Relaxed surfaces of VMoO5 (Pnma)

Miller indices refer to the conventional cell with roughly a = 7.9 Å, b = 6.8 Å, c = 7.8 Å. A slab's termination, or an adsorbate's site, needn't be the most stable one. Unless it was free, the lattice is the bulk crystal's, which may come from another functional.

A (101) slab (16 Mo, 80 O and 16 V atoms), relaxed in r2SCAN+U:
112
Lattice="12.9566 0 0 -5.8221 11.5748 0 0 0 26.4547" pbc="T T F"
O 7.084 1.631 5.712
O -2.306 7.416 5.712
V 6.717 1.849 7.219
V -2.672 7.635 7.22
O 2.271 0.595 7.294
O 5.841 6.381 7.29
O 5.606 0.218 7.409
O 7.67 3.575 7.427
O 9.173 6.005 7.412
O -1.719 9.362 7.425
O 10.56 3.468 7.746
O 1.171 9.255 7.743
O 5.171 2.796 7.947
O -4.217 8.585 7.947
Mo 9.081 4.386 8.072
Mo -0.308 10.174 8.07
O 10.989 0.949 8.536
O 0.045 4.226 8.53
O 1.599 6.736 8.535
O 3.612 10.014 8.531
O 2.943 4.167 8.733
O 6.51 9.955 8.734
O 7.78 1.187 8.804
O -1.608 6.975 8.804
Mo 5.59 6.535 8.949
Mo 2.022 0.748 8.952
V -1.1 2.673 8.98
V 2.467 8.461 8.978
Mo 1.487 5.068 9.149
Mo 5.054 10.856 9.149
O 0.505 1.689 9.239
O 4.071 7.476 9.231
V 4.532 3.192 9.421
V 8.099 8.979 9.421
O 3.412 1.614 9.684
O 5.433 4.904 9.679
O 6.978 7.402 9.682
O -3.957 10.691 9.682
O 8.89 4.515 9.829
O -0.499 10.303 9.826
O 11.225 3.065 10.408
O 1.836 8.852 10.407
Mo 7.426 1.413 10.538
Mo -1.964 7.199 10.538
O 5.932 2.333 10.572
O -3.459 8.118 10.572
O 1.444 5.093 10.895
O 5.011 10.881 10.895
O 8.742 2.281 11.339
O 3.659 3.73 11.343
O -2.143 5.637 11.349
O -0.649 8.069 11.339
O 7.226 9.516 11.344
O 1.423 11.426 11.349
V 9.635 4.047 11.574
V 0.244 9.836 11.572
V 2.606 4.378 12.381
V 6.173 10.165 12.381
O -0.07 0.357 12.61
O 1.428 2.787 12.608
O 8.58 4.693 12.612
O 3.497 6.145 12.61
O 4.994 8.575 12.61
O -0.811 10.482 12.61
O 10.794 3.327 13.06
O 1.403 9.116 13.059
O 2.74 0.306 13.383
Mo 1.245 1.224 13.415
O 6.307 6.092 13.381
Mo 4.813 7.011 13.416
O 1.013 5.356 13.547
O 4.581 11.146 13.547
O 3.354 3.916 14.126
O 6.919 9.703 14.127
O 5.263 1.016 14.275
O 6.799 3.52 14.271
O 8.83 6.804 14.274
O -2.591 9.308 14.271
V 7.704 5.229 14.533
V -1.685 11.016 14.534
O 8.171 0.954 14.719
O -1.219 6.742 14.713
Mo 10.749 3.352 14.806
Mo 1.36 9.14 14.805
Mo 6.649 1.89 15.004
V 0.381 5.75 14.974
Mo -2.74 7.677 15.002
V 3.949 11.538 14.976
O 0.888 1.447 15.15
O 9.289 4.246 15.22
O 4.457 7.233 15.15
O -0.1 10.034 15.22
O 10.645 1.684 15.421
O -0.77 4.203 15.424
O 1.256 7.471 15.418
O 2.798 9.989 15.422
Mo 3.158 4.038 15.882
Mo 6.725 9.825 15.883
O 7.064 5.624 16.007
O -2.325 11.411 16.007
O 1.676 4.951 16.209
O 5.242 10.737 16.21
O 3.068 2.416 16.536
O 4.565 4.85 16.535
O 6.636 8.203 16.538
O -4.825 10.638 16.534
V 1.953 0.789 16.733
O 6.401 2.045 16.662
V 5.522 6.575 16.735
O -2.985 7.83 16.661
O 1.586 1.014 18.24
O 5.159 6.798 18.242

A (101) slab with H2O added as an adsorbate (2 H, 16 Mo, 81 O and 16 V atoms), relaxed in r2SCAN+U with the first 30 atoms held:
115
Lattice="12.9566 0 0 -5.8221 11.5748 0 0 0 26.4547" pbc="T T F"
O 7.084 1.631 5.712
O -2.306 7.416 5.712
V 6.717 1.849 7.219
V -2.672 7.635 7.22
O 2.271 0.595 7.294
O 5.841 6.381 7.29
O 5.606 0.218 7.409
O 7.67 3.575 7.427
O 9.173 6.005 7.412
O -1.719 9.362 7.425
O 10.56 3.468 7.746
O 1.171 9.255 7.743
O 5.171 2.796 7.947
O -4.217 8.585 7.947
Mo 9.081 4.386 8.072
Mo -0.308 10.174 8.07
O 10.989 0.949 8.536
O 0.045 4.226 8.53
O 1.599 6.736 8.535
O 3.612 10.014 8.531
O 2.943 4.167 8.733
O 6.51 9.955 8.734
O 7.78 1.187 8.804
O -1.608 6.975 8.804
Mo 5.59 6.535 8.949
Mo 2.022 0.748 8.952
V -1.1 2.673 8.98
V 2.467 8.461 8.978
Mo 1.487 5.068 9.149
Mo 5.054 10.856 9.149
O 0.504 1.688 9.24
O 4.071 7.476 9.232
V 4.53 3.192 9.421
V 8.1 8.979 9.422
O 3.411 1.615 9.684
O 5.432 4.904 9.68
O 6.979 7.401 9.681
O -3.953 10.691 9.68
O 8.887 4.519 9.828
O -0.499 10.304 9.826
O 11.219 3.067 10.404
O 1.833 8.854 10.404
Mo 7.42 1.414 10.536
Mo -1.96 7.197 10.539
O 5.924 2.331 10.574
O -3.455 8.116 10.574
O 1.435 5.1 10.897
O 5.022 10.874 10.896
O 8.731 2.287 11.336
O 3.646 3.735 11.343
O -2.139 5.633 11.346
O -0.644 8.069 11.336
O 7.239 9.51 11.333
O 1.425 11.426 11.346
V 9.632 4.046 11.569
V 0.252 9.832 11.567
V 2.604 4.386 12.394
V 6.194 10.159 12.382
O -0.038 0.347 12.608
O 1.431 2.789 12.63
O 8.593 4.703 12.619
O 3.521 6.146 12.605
O 5.026 8.563 12.62
O -0.799 10.474 12.614
O 10.775 3.276 13.028
O 1.438 9.132 13.034
O 2.772 0.312 13.384
Mo 1.269 1.218 13.423
O 6.328 6.072 13.397
Mo 4.836 6.997 13.422
O 4.623 11.131 13.536
O 1.096 5.345 13.675
O 3.391 3.905 14.117
O 6.959 9.69 14.119
O 5.288 1.015 14.28
O 6.837 3.51 14.293
O 8.839 6.822 14.295
O -2.574 9.301 14.27
V 7.736 5.218 14.545
O -1.196 6.718 14.478
V -1.651 11.015 14.528
O 8.204 0.934 14.669
Mo 10.763 3.316 14.775
Mo 1.401 9.156 14.782
Mo -2.664 7.643 14.931
Mo 6.693 1.868 15.001
V 3.985 11.524 14.962
V 0.378 5.757 15.072
O 0.91 1.415 15.16
O 9.335 4.256 15.216
O 4.478 7.213 15.158
O -0.068 10.033 15.213
O -0.727 4.123 15.339
O 10.658 1.658 15.423
O 1.31 7.501 15.397
O 2.839 9.993 15.423
Mo 3.226 4.005 15.877
Mo 6.763 9.806 15.875
O 7.113 5.614 16.026
O -2.29 11.384 16.01
O 1.771 4.925 16.245
O 5.283 10.722 16.199
O 3.119 2.374 16.516
O 4.647 4.806 16.523
O 6.668 8.183 16.53
O -4.782 10.605 16.537
O -2.697 7.688 16.637
V 1.992 0.764 16.73
O 6.48 1.99 16.668
V 5.549 6.555 16.727
O -0.417 6.183 17.135
H -1.173 6.788 17.257
H 0.257 6.404 17.785
O 1.635 0.987 18.241
O 5.149 6.795 18.225

A (101) slab (16 Mo, 80 O and 16 V atoms), relaxed in r2SCAN+U with the first 30 atoms held:
112
Lattice="12.9566 0 0 -5.8221 11.5748 0 0 0 26.4547" pbc="T T F"
O 7.084 1.631 5.712
O -2.306 7.416 5.712
V 6.717 1.849 7.219
V -2.672 7.635 7.22
O 2.271 0.595 7.294
O 5.841 6.381 7.29
O 5.606 0.218 7.409
O 7.67 3.575 7.427
O 9.173 6.005 7.412
O -1.719 9.362 7.425
O 10.56 3.468 7.746
O 1.171 9.255 7.743
O 5.171 2.796 7.947
O -4.217 8.585 7.947
Mo 9.081 4.386 8.072
Mo -0.308 10.174 8.07
O 10.989 0.949 8.536
O 0.045 4.226 8.53
O 1.599 6.736 8.535
O 3.612 10.014 8.531
O 2.943 4.167 8.733
O 6.51 9.955 8.734
O 7.78 1.187 8.804
O -1.608 6.975 8.804
Mo 5.59 6.535 8.949
Mo 2.022 0.748 8.952
V -1.1 2.673 8.98
V 2.467 8.461 8.978
Mo 1.487 5.068 9.149
Mo 5.054 10.856 9.149
O 0.505 1.69 9.234
O 4.071 7.477 9.227
V 4.531 3.193 9.42
V 8.099 8.98 9.421
O 3.409 1.618 9.687
O 5.436 4.903 9.676
O 6.975 7.406 9.685
O -3.953 10.69 9.678
O 8.89 4.517 9.828
O -0.498 10.304 9.826
O 11.226 3.067 10.408
O 1.836 8.854 10.407
Mo 7.427 1.416 10.538
Mo -1.962 7.203 10.538
O 5.931 2.332 10.572
O -3.459 8.119 10.573
O 1.437 5.077 10.895
O 5.004 10.865 10.896
O 8.741 2.287 11.342
O 3.669 3.747 11.344
O -2.137 5.639 11.345
O -0.648 8.075 11.34
O 7.236 9.534 11.344
O 1.43 11.427 11.346
V 9.638 4.051 11.571
V 0.25 9.839 11.57
O -0.031 0.48 12.425
V 2.663 4.468 12.381
O 3.537 6.267 12.423
V 6.23 10.256 12.381
O 8.589 4.708 12.609
O -0.8 10.495 12.608
O 1.541 2.851 12.806
O 5.108 8.639 12.807
O 10.808 3.348 13.057
O 1.418 9.133 13.056
O 2.729 0.282 13.38
Mo 1.245 1.219 13.413
O 6.296 6.069 13.381
Mo 4.812 7.007 13.413
O 1.08 5.452 13.535
O 4.645 11.241 13.538
O 3.549 4.226 14.107
O 7.114 10.014 14.108
O 5.242 1.072 14.235
O 8.808 6.859 14.238
O 6.871 3.517 14.297
O -2.519 9.306 14.295
V 7.728 5.261 14.526
V -1.659 11.048 14.524
O 8.152 0.91 14.711
O -1.236 6.698 14.699
Mo 10.784 3.406 14.802
Mo 1.395 9.192 14.801
V 9.801 0.001 14.966
Mo 6.654 1.883 14.995
V 0.411 5.789 14.962
Mo -2.733 7.671 14.993
O 0.775 1.281 15.137
O 4.34 7.068 15.136
O 9.365 4.364 15.217
O -0.024 10.152 15.215
O 10.596 1.756 15.435
O -0.682 4.192 15.393
O 1.201 7.542 15.435
O 2.887 9.975 15.392
Mo 3.219 4.133 15.848
Mo 6.787 9.92 15.849
O 7.075 5.642 16
O -2.312 11.429 15.998
O 1.742 5.047 16.191
O 5.309 10.836 16.193
O 2.992 2.445 16.262
O 6.557 8.233 16.264
V 1.955 0.798 16.694
O 6.389 2.018 16.653
O 4.597 4.806 16.702
V 5.519 6.586 16.694
O -2.988 7.802 16.653
O -4.792 10.593 16.702
O 1.669 1.153 18.192
O 5.228 6.941 18.192

A (101) slab with NH3 added as an adsorbate (3 H, 16 Mo, 1 N, 80 O and 16 V atoms), relaxed in r2SCAN+U with the first 30 atoms held:
116
Lattice="12.9566 0 0 -5.8221 11.5748 0 0 0 26.4547" pbc="T T F"
O 7.084 1.631 5.712
O -2.306 7.416 5.712
V 6.717 1.849 7.219
V -2.672 7.635 7.22
O 2.271 0.595 7.294
O 5.841 6.381 7.29
O 5.606 0.218 7.409
O 7.67 3.575 7.427
O 9.173 6.005 7.412
O -1.719 9.362 7.425
O 10.56 3.468 7.746
O 1.171 9.255 7.743
O 5.171 2.796 7.947
O -4.217 8.585 7.947
Mo 9.081 4.386 8.072
Mo -0.308 10.174 8.07
O 10.989 0.949 8.536
O 0.045 4.226 8.53
O 1.599 6.736 8.535
O 3.612 10.014 8.531
O 2.943 4.167 8.733
O 6.51 9.955 8.734
O 7.78 1.187 8.804
O -1.608 6.975 8.804
Mo 5.59 6.535 8.949
Mo 2.022 0.748 8.952
V -1.1 2.673 8.98
V 2.467 8.461 8.978
Mo 1.487 5.068 9.149
Mo 5.054 10.856 9.149
O 0.504 1.689 9.239
O 4.07 7.475 9.232
V 4.532 3.192 9.421
V 8.097 8.98 9.423
O 3.413 1.613 9.683
O 5.435 4.904 9.678
O 6.979 7.401 9.681
O -3.955 10.691 9.682
O 8.889 4.516 9.829
O -0.5 10.303 9.826
O 11.223 3.066 10.407
O 1.834 8.853 10.405
Mo 7.428 1.41 10.538
Mo -1.965 7.2 10.536
O 5.935 2.331 10.572
O -3.46 8.12 10.576
O 1.458 5.085 10.895
O 4.996 10.89 10.897
O 8.743 2.282 11.338
O 3.674 3.721 11.335
O -2.138 5.635 11.343
O -0.644 8.064 11.332
O 7.206 9.529 11.332
O 1.423 11.422 11.348
V 9.644 4.045 11.565
V 0.252 9.826 11.564
V 2.625 4.363 12.383
V 6.162 10.169 12.394
O -0.061 0.357 12.614
O 1.455 2.767 12.612
O 8.599 4.693 12.615
O 3.525 6.125 12.622
O 4.998 8.562 12.607
O -0.801 10.463 12.612
O 10.826 3.334 13.033
O 1.412 9.081 13.033
O 2.751 0.27 13.383
Mo 1.264 1.204 13.417
O 6.339 6.092 13.387
Mo 4.838 7.002 13.42
O 1.051 5.331 13.532
O 4.671 11.084 13.698
O 3.383 3.889 14.125
O 6.984 9.658 14.09
O 5.28 1.01 14.235
O 6.814 3.503 14.235
O 8.849 6.791 14.307
O -2.568 9.291 14.299
O 8.205 0.929 14.518
V 7.731 5.209 14.527
V -1.657 10.999 14.524
O -1.189 6.716 14.642
Mo 10.786 3.356 14.779
Mo 1.37 9.102 14.778
Mo 6.709 1.849 14.908
V 0.409 5.73 14.954
Mo -2.695 7.647 15.004
V 3.948 11.535 15.096
O 0.917 1.425 15.156
O 9.311 4.22 15.212
O 4.489 7.222 15.158
O -0.068 10.027 15.21
O 10.71 1.7 15.398
O -0.741 4.206 15.422
O 1.258 7.441 15.416
O 2.811 9.917 15.404
Mo 3.184 4.019 15.88
Mo 6.839 9.753 15.852
O 7.087 5.558 16.012
O -2.259 11.42 16.008
O 1.702 4.934 16.198
O 5.381 10.652 16.222
O 3.091 2.403 16.55
O 4.587 4.833 16.541
O 6.745 8.121 16.497
O -4.701 10.575 16.489
O 6.595 1.919 16.602
V 1.989 0.759 16.718
V 5.563 6.554 16.719
O -2.874 7.762 16.676
N 9.112 0.374 17.238
H 8.247 0.906 17.34
H 9.85 0.88 17.713
H 3.172 11.067 17.724
O 1.577 0.976 18.218
O 5.183 6.817 18.22

A (101) slab with NH3 added as an adsorbate (3 H, 16 Mo, 1 N, 80 O and 16 V atoms), relaxed in r2SCAN+U with the first 30 atoms held:
116
Lattice="12.9566 0 0 -5.8221 11.5748 0 0 0 26.4547" pbc="T T F"
O 7.084 1.631 5.712
O -2.306 7.416 5.712
V 6.717 1.849 7.219
V -2.672 7.635 7.22
O 2.271 0.595 7.294
O 5.841 6.381 7.29
O 5.606 0.218 7.409
O 7.67 3.575 7.427
O 9.173 6.005 7.412
O -1.719 9.362 7.425
O 10.56 3.468 7.746
O 1.171 9.255 7.743
O 5.171 2.796 7.947
O -4.217 8.585 7.947
Mo 9.081 4.386 8.072
Mo -0.308 10.174 8.07
O 10.989 0.949 8.536
O 0.045 4.226 8.53
O 1.599 6.736 8.535
O 3.612 10.014 8.531
O 2.943 4.167 8.733
O 6.51 9.955 8.734
O 7.78 1.187 8.804
O -1.608 6.975 8.804
Mo 5.59 6.535 8.949
Mo 2.022 0.748 8.952
V -1.1 2.673 8.98
V 2.467 8.461 8.978
Mo 1.487 5.068 9.149
Mo 5.054 10.856 9.149
O 0.505 1.688 9.24
O 4.072 7.476 9.23
V 4.531 3.19 9.421
V 8.1 8.98 9.42
O 3.412 1.615 9.684
O 5.434 4.904 9.68
O 6.979 7.401 9.682
O -3.957 10.691 9.683
O 8.883 4.52 9.828
O -0.475 10.289 9.828
O 11.222 3.067 10.406
O 1.848 8.844 10.417
Mo 7.424 1.407 10.539
Mo -1.959 7.204 10.539
O 5.927 2.322 10.574
O -3.45 8.128 10.573
O 1.442 5.101 10.894
O 5.003 10.879 10.894
O 8.729 2.291 11.343
O 3.663 3.733 11.336
O -0.64 8.063 11.347
O 7.223 9.51 11.337
O -2.157 5.643 11.352
O 1.432 11.421 11.356
V 9.609 4.063 11.58
V 0.26 9.827 11.601
V 2.598 4.378 12.364
V 6.165 10.168 12.365
O -0.085 0.364 12.57
O 1.414 2.792 12.565
O 8.557 4.708 12.622
O 3.484 6.151 12.603
O 4.978 8.582 12.601
O -0.84 10.501 12.578
O 10.768 3.342 13.069
O 1.323 9.172 13.155
O 2.716 0.313 13.307
Mo 1.227 1.233 13.373
O 6.283 6.107 13.41
Mo 4.787 7.026 13.413
O 0.987 5.308 13.501
O 4.61 11.189 13.506
O 3.344 3.913 14.11
O 6.91 9.704 14.111
O 5.238 1.041 14.215
O -2.627 9.311 14.207
O 6.771 3.537 14.319
O 8.8 6.82 14.328
V -1.71 11.028 14.456
O 8.156 0.961 14.637
V 7.674 5.247 14.574
O -1.23 6.745 14.631
Mo 10.716 3.373 14.814
V 0.365 5.738 14.921
Mo 1.329 9.154 14.923
V 3.947 11.559 14.925
Mo 6.633 1.871 14.97
Mo -2.729 7.695 14.97
O 0.883 1.448 15.116
O 4.414 7.256 15.147
O -0.184 10.056 15.138
O 9.258 4.269 15.24
O 1.277 7.407 15.328
O 2.848 10.011 15.339
O 10.606 1.709 15.434
O -0.806 4.223 15.437
Mo 3.14 4.041 15.863
Mo 6.708 9.834 15.864
O -2.353 11.428 15.941
O 7.026 5.646 16.044
O 1.647 4.936 16.183
O 5.237 10.767 16.184
O 3.06 2.423 16.523
O 4.539 4.865 16.529
O 6.6 8.217 16.537
O -4.837 10.636 16.517
O 6.403 1.923 16.644
O -2.868 7.887 16.644
V 1.948 0.787 16.692
V 5.455 6.611 16.718
N 1.141 9.277 17.32
H 1.081 10.238 17.638
H 0.312 8.808 17.668
H 1.94 8.855 17.78
O 1.616 0.989 18.214
O 4.975 6.9 18.189

A (101) slab with NH3 added as an adsorbate (3 H, 16 Mo, 1 N, 80 O and 16 V atoms), relaxed in r2SCAN+U with the first 30 atoms held:
116
Lattice="12.9566 0 0 -5.8221 11.5748 0 0 0 26.4547" pbc="T T F"
O 7.084 1.631 5.712
O -2.306 7.416 5.712
V 6.717 1.849 7.219
V -2.672 7.635 7.22
O 2.271 0.595 7.294
O 5.841 6.381 7.29
O 5.606 0.218 7.409
O 7.67 3.575 7.427
O 9.173 6.005 7.412
O -1.719 9.362 7.425
O 10.56 3.468 7.746
O 1.171 9.255 7.743
O 5.171 2.796 7.947
O -4.217 8.585 7.947
Mo 9.081 4.386 8.072
Mo -0.308 10.174 8.07
O 10.989 0.949 8.536
O 0.045 4.226 8.53
O 1.599 6.736 8.535
O 3.612 10.014 8.531
O 2.943 4.167 8.733
O 6.51 9.955 8.734
O 7.78 1.187 8.804
O -1.608 6.975 8.804
Mo 5.59 6.535 8.949
Mo 2.022 0.748 8.952
V -1.1 2.673 8.98
V 2.467 8.461 8.978
Mo 1.487 5.068 9.149
Mo 5.054 10.856 9.149
O 0.503 1.688 9.234
O 4.07 7.475 9.229
V 4.532 3.192 9.421
V 8.097 8.981 9.423
O 3.415 1.612 9.68
O 5.431 4.905 9.682
O 6.981 7.399 9.677
O -3.959 10.693 9.686
O 8.888 4.516 9.828
O -0.501 10.303 9.826
O 11.222 3.065 10.407
O 1.832 8.852 10.405
Mo 7.426 1.406 10.538
Mo -1.969 7.196 10.536
O 5.934 2.33 10.572
O -3.46 8.12 10.575
O 1.469 5.1 10.895
O 5.005 10.899 10.898
O 8.744 2.275 11.334
O 3.665 3.71 11.337
O -2.145 5.633 11.347
O -0.646 8.059 11.33
O 7.193 9.51 11.335
O 1.419 11.419 11.349
V 9.641 4.039 11.563
V 0.249 9.822 11.562
O 1.366 2.681 12.425
V 2.571 4.275 12.382
O 4.9 8.477 12.432
V 6.105 10.075 12.395
O 8.588 4.676 12.612
O -0.808 10.452 12.611
O -0.058 0.225 12.806
O 3.519 6 12.824
O 10.813 3.314 13.031
O 1.398 9.059 13.029
O 2.771 0.296 13.386
Mo 1.271 1.209 13.414
O 6.354 6.112 13.382
Mo 4.842 7.007 13.422
O 0.989 5.228 13.522
O 4.621 10.995 13.688
O 3.196 3.587 14.106
O 6.79 9.344 14.072
O 6.749 3.496 14.198
O -2.629 9.283 14.25
O 5.312 0.945 14.275
O 8.884 6.724 14.333
O 8.231 0.961 14.512
V 7.71 5.171 14.515
V -1.677 10.959 14.52
O -1.157 6.756 14.637
Mo 10.75 3.302 14.776
Mo 1.338 9.044 14.774
Mo 6.716 1.849 14.906
V 0.386 5.686 14.945
Mo -2.689 7.647 14.994
O 1.011 1.606 15.14
O 4.589 7.394 15.15
V 3.928 11.498 15.086
O 9.234 4.095 15.204
O -0.145 9.897 15.206
O 10.755 1.631 15.371
O -0.836 4.224 15.439
O 1.316 7.363 15.383
O 2.726 9.93 15.416
Mo 3.124 3.922 15.846
Mo 6.774 9.658 15.818
O 7.074 5.539 16.001
O -2.275 11.388 16.005
O 1.639 4.826 16.184
O 5.313 10.545 16.209
O -4.78 10.642 16.215
O 4.521 4.891 16.274
O 6.62 1.947 16.599
V 1.981 0.757 16.675
O 3.149 2.39 16.704
V 5.559 6.548 16.685
O -2.858 7.798 16.664
O 6.8 8.112 16.662
N 9.114 0.365 17.224
H 8.269 0.927 17.322
H 9.865 0.846 17.705
H 3.141 11.062 17.708
O 1.5 0.848 18.166
O 5.113 6.678 18.184

A (101) slab with NH3 added as an adsorbate (3 H, 16 Mo, 1 N, 80 O and 16 V atoms), relaxed in r2SCAN+U with the first 30 atoms held:
116
Lattice="12.9566 0 0 -5.8221 11.5748 0 0 0 26.4547" pbc="T T F"
O 7.084 1.631 5.712
O -2.306 7.416 5.712
V 6.717 1.849 7.219
V -2.672 7.635 7.22
O 2.271 0.595 7.294
O 5.841 6.381 7.29
O 5.606 0.218 7.409
O 7.67 3.575 7.427
O 9.173 6.005 7.412
O -1.719 9.362 7.425
O 10.56 3.468 7.746
O 1.171 9.255 7.743
O 5.171 2.796 7.947
O -4.217 8.585 7.947
Mo 9.081 4.386 8.072
Mo -0.308 10.174 8.07
O 10.989 0.949 8.536
O 0.045 4.226 8.53
O 1.599 6.736 8.535
O 3.612 10.014 8.531
O 2.943 4.167 8.733
O 6.51 9.955 8.734
O 7.78 1.187 8.804
O -1.608 6.975 8.804
Mo 5.59 6.535 8.949
Mo 2.022 0.748 8.952
V -1.1 2.673 8.98
V 2.467 8.461 8.978
Mo 1.487 5.068 9.149
Mo 5.054 10.856 9.149
O 0.504 1.688 9.237
O 4.072 7.477 9.231
V 4.53 3.193 9.424
V 8.099 8.98 9.42
O 3.411 1.614 9.685
O 5.432 4.905 9.681
O 6.977 7.404 9.682
O -3.958 10.691 9.683
O 8.89 4.515 9.828
O -0.498 10.304 9.826
O 11.225 3.067 10.408
O 1.834 8.852 10.406
Mo 7.428 1.412 10.537
Mo -1.964 7.2 10.538
O 5.933 2.332 10.575
O -3.458 8.119 10.568
O 1.429 5.101 10.891
O 5.023 10.872 10.896
O 8.751 2.274 11.333
O -0.653 8.074 11.342
O 1.436 11.42 11.342
O 3.65 3.734 11.358
O -2.148 5.64 11.353
O 7.239 9.508 11.358
V 9.639 4.041 11.567
V 0.254 9.835 11.566
V 2.589 4.394 12.39
V 6.185 10.164 12.389
O -0.058 0.354 12.581
O 1.41 2.79 12.603
O 8.573 4.671 12.605
O 3.494 6.171 12.577
O 5.012 8.577 12.606
O -0.791 10.502 12.604
O 10.804 3.325 13.049
O 1.412 9.11 13.047
O 2.749 0.319 13.38
Mo 1.245 1.225 13.401
O 6.299 6.077 13.38
Mo 4.811 7.009 13.399
O 0.973 5.395 13.515
O 4.589 11.154 13.545
O 3.226 4.017 14.146
O 8.852 6.803 14.184
O -2.563 9.291 14.185
O 6.923 9.724 14.167
O 5.259 1.016 14.31
O 6.816 3.525 14.313
V 7.729 5.239 14.512
V -1.677 10.999 14.51
O 8.157 0.956 14.715
Mo 10.761 3.356 14.795
O -1.23 6.743 14.812
Mo 1.369 9.14 14.794
Mo 6.646 1.892 15.035
V 0.392 5.75 14.973
Mo -2.758 7.689 14.967
V 3.942 11.548 14.967
O 0.849 1.411 15.135
O 4.45 7.255 15.133
O 9.316 4.275 15.21
O -0.095 10.027 15.209
O 10.627 1.694 15.421
O -0.748 4.181 15.415
O 1.271 7.478 15.416
O 2.801 9.997 15.418
Mo 3.194 4.023 15.939
Mo 6.702 9.846 15.921
O 7.149 5.698 15.996
O -2.348 11.31 15.995
O 3.186 2.283 16.243
O 1.683 4.961 16.171
O 5.22 10.766 16.224
O 4.757 4.784 16.258
O -3.114 7.909 16.602
O 6.562 8.237 16.604
O -4.877 10.673 16.626
V 1.979 0.792 16.657
O 6.429 2.025 16.704
V 5.524 6.546 16.655
O 5.018 6.631 18.149
O 1.689 1.208 18.152
N 3.126 4.063 18.276
H 2.3 3.603 18.645
H 3.934 3.56 18.627
H 3.178 5.008 18.642
